Relaxed structures from a DFT study of CH3CCH adsorbed on Si-terminated NiSi2(111)

They can include metastable forms and reference structures, such as a clean host or a free molecule. Learned potentials proposed many of the starting structures, and made any amorphous part.

A slab (C3H4Ni36Si72), relaxed in rev-vdW-DF2 with the first 54 atoms held:
115
Lattice="11.5344 0 0 -5.7672 9.9891 0 0 0 27.5" pbc="T T F"
Si 0 2.22 6
Si 3.845 2.22 6
Si 7.69 2.22 6
Si -1.922 5.55 6
Si 1.922 5.55 6
Si 5.767 5.55 6
Si -3.845 8.879 6
Si 0 8.879 6
Si 3.845 8.879 6
Ni 1.922 1.11 6.785
Ni 5.767 1.11 6.785
Ni 9.612 1.11 6.785
Ni 0 4.44 6.785
Ni 3.845 4.44 6.785
Ni 7.69 4.44 6.785
Ni -1.922 7.769 6.785
Ni 1.922 7.769 6.785
Ni 5.767 7.769 6.785
Si 0 0 7.57
Si 3.845 0 7.57
Si 7.69 0 7.57
Si -1.922 3.33 7.57
Si 1.922 3.33 7.57
Si 5.767 3.33 7.57
Si -3.845 6.659 7.57
Si 0 6.659 7.57
Si 3.845 6.659 7.57
Si 1.922 1.11 9.139
Si 5.767 1.11 9.139
Si 9.612 1.11 9.139
Si 0 4.44 9.139
Si 3.845 4.44 9.139
Si 7.69 4.44 9.139
Si -1.922 7.769 9.139
Si 1.922 7.769 9.139
Si 5.767 7.769 9.139
Ni 0 0 9.924
Ni 3.845 0 9.924
Ni 7.69 0 9.924
Ni -1.922 3.33 9.924
Ni 1.922 3.33 9.924
Ni 5.767 3.33 9.924
Ni -3.845 6.659 9.924
Ni 0 6.659 9.924
Ni 3.845 6.659 9.924
Si 0 2.22 10.709
Si 3.845 2.22 10.709
Si 7.69 2.22 10.709
Si -1.922 5.55 10.709
Si 1.922 5.55 10.709
Si 5.767 5.55 10.709
Si -3.845 8.879 10.709
Si 0 8.879 10.709
Si 3.845 8.879 10.709
Si -1.892 3.321 12.273
Si 1.957 3.321 12.273
Si 5.798 3.305 12.269
Si -3.818 6.629 12.276
Si 0.033 6.644 12.274
Si 3.88 6.63 12.278
Si -5.736 9.983 12.274
Si -1.896 9.969 12.268
Si 1.959 9.969 12.267
Ni 7.724 2.199 13.048
Ni 0.035 2.229 13.086
Ni 3.876 2.197 13.051
Ni -1.884 5.535 13.077
Ni 1.952 5.533 13.083
Ni 5.802 5.509 13.084
Ni -3.822 8.853 13.05
Ni 0.034 8.865 13.054
Ni 3.889 8.855 13.051
Si 1.958 1.081 13.831
Si 5.804 1.094 13.843
Si 9.648 1.082 13.829
Si -1.891 7.761 13.841
Si 1.964 7.76 13.843
Si 0.036 4.45 13.9
Si 3.874 4.406 13.873
Si 7.735 4.407 13.872
Si 5.804 7.731 13.851
Si 3.934 2.148 15.424
Si 7.705 2.147 15.417
Si 0.055 2.233 15.436
Si -3.819 8.847 15.428
Si 0.055 8.847 15.418
Si 3.932 8.848 15.427
Si -1.891 5.543 15.455
Si 2 5.542 15.464
Si 5.825 5.46 15.473
Ni 1.958 1.077 16.13
Ni 9.687 1.078 16.127
Ni -1.906 7.769 16.143
Ni 2.02 7.77 16.145
Ni 5.822 1.04 16.165
Ni 3.871 4.349 16.189
Ni 7.778 4.348 16.189
Ni 0.056 4.556 16.223
Ni 5.827 7.694 16.157
Si -1.824 3.231 16.906
Si 1.927 3.234 16.913
Si 5.824 3.264 16.932
Si -3.787 6.593 16.902
Si 3.906 6.6 16.893
Si 0.053 6.808 16.912
Si -5.713 9.929 16.893
Si -1.899 9.978 16.887
Si 2.007 9.98 16.883
C -0.634 3.921 18.18
C 0.769 3.927 18.251
H -1.126 4.598 18.902
H 2.291 5.308 18.966
C 1.432 4.731 19.344
H 0.73 5.422 19.836
H 1.831 4.038 20.104

A slab (C3H4Ni36Si72), relaxed in rev-vdW-DF2 with the first 54 atoms held:
115
Lattice="11.5344 0 0 -5.7672 9.9891 0 0 0 27.5" pbc="T T F"
Si 0 2.22 6
Si 3.845 2.22 6
Si 7.69 2.22 6
Si -1.922 5.55 6
Si 1.922 5.55 6
Si 5.767 5.55 6
Si -3.845 8.879 6
Si 0 8.879 6
Si 3.845 8.879 6
Ni 1.922 1.11 6.785
Ni 5.767 1.11 6.785
Ni 9.612 1.11 6.785
Ni 0 4.44 6.785
Ni 3.845 4.44 6.785
Ni 7.69 4.44 6.785
Ni -1.922 7.769 6.785
Ni 1.922 7.769 6.785
Ni 5.767 7.769 6.785
Si 0 0 7.57
Si 3.845 0 7.57
Si 7.69 0 7.57
Si -1.922 3.33 7.57
Si 1.922 3.33 7.57
Si 5.767 3.33 7.57
Si -3.845 6.659 7.57
Si 0 6.659 7.57
Si 3.845 6.659 7.57
Si 1.922 1.11 9.139
Si 5.767 1.11 9.139
Si 9.612 1.11 9.139
Si 0 4.44 9.139
Si 3.845 4.44 9.139
Si 7.69 4.44 9.139
Si -1.922 7.769 9.139
Si 1.922 7.769 9.139
Si 5.767 7.769 9.139
Ni 0 0 9.924
Ni 3.845 0 9.924
Ni 7.69 0 9.924
Ni -1.922 3.33 9.924
Ni 1.922 3.33 9.924
Ni 5.767 3.33 9.924
Ni -3.845 6.659 9.924
Ni 0 6.659 9.924
Ni 3.845 6.659 9.924
Si 0 2.22 10.709
Si 3.845 2.22 10.709
Si 7.69 2.22 10.709
Si -1.922 5.55 10.709
Si 1.922 5.55 10.709
Si 5.767 5.55 10.709
Si -3.845 8.879 10.709
Si 0 8.879 10.709
Si 3.845 8.879 10.709
Si -1.896 3.298 12.275
Si 1.961 3.308 12.277
Si 5.797 3.313 12.281
Si -3.814 6.641 12.267
Si 0.04 6.652 12.275
Si 3.882 6.665 12.271
Si -1.893 9.971 12.281
Si 1.947 9.974 12.28
Si 5.782 9.956 12.271
Ni 0.029 2.166 13.041
Ni -1.891 5.531 13.049
Ni 1.984 5.552 13.04
Ni 3.878 2.2 13.066
Ni 7.723 2.201 13.065
Ni 5.802 5.545 13.051
Ni -3.823 8.851 13.051
Ni 0.033 8.858 13.067
Ni 3.855 8.875 13.114
Si 0.051 4.411 13.7
Si 1.96 1.073 13.85
Si 3.896 4.425 13.849
Si 7.72 4.422 13.838
Si -1.893 7.751 13.839
Si 5.807 1.086 13.87
Si 9.639 1.108 13.919
Si 1.94 7.748 13.917
Si 5.788 7.758 13.866
Si 0.066 2.143 15.441
Si -1.83 5.493 15.42
Si 2.026 5.532 15.438
Si 5.836 5.54 15.433
Si -3.802 8.824 15.433
Si 3.897 2.189 15.452
Si 7.732 2.195 15.476
Si 0.042 8.85 15.479
Si 3.842 8.883 15.509
Ni 0.16 4.349 15.903
Ni 7.754 4.42 16.127
Ni -1.875 7.718 16.127
Ni 1.991 1.034 16.157
Ni 5.81 1.082 16.174
Ni 3.946 4.418 16.156
Ni 5.781 7.762 16.174
Ni 9.651 1.146 16.258
Ni 1.915 7.719 16.254
Si 1.992 3.291 16.857
Si 5.85 3.313 16.889
Si -3.803 6.634 16.879
Si 3.871 6.624 16.901
Si -1.869 9.923 16.889
Si -5.724 9.985 16.902
Si -1.75 3.474 16.979
Si -0.034 6.441 16.966
Si 1.957 9.97 16.953
C -1.353 4.451 18.57
C -0.676 5.636 18.605
H -1.806 4.1 19.511
H -0.98 7.433 19.759
C -0.524 6.435 19.87
H 0.543 6.604 20.098
H -0.99 5.932 20.731
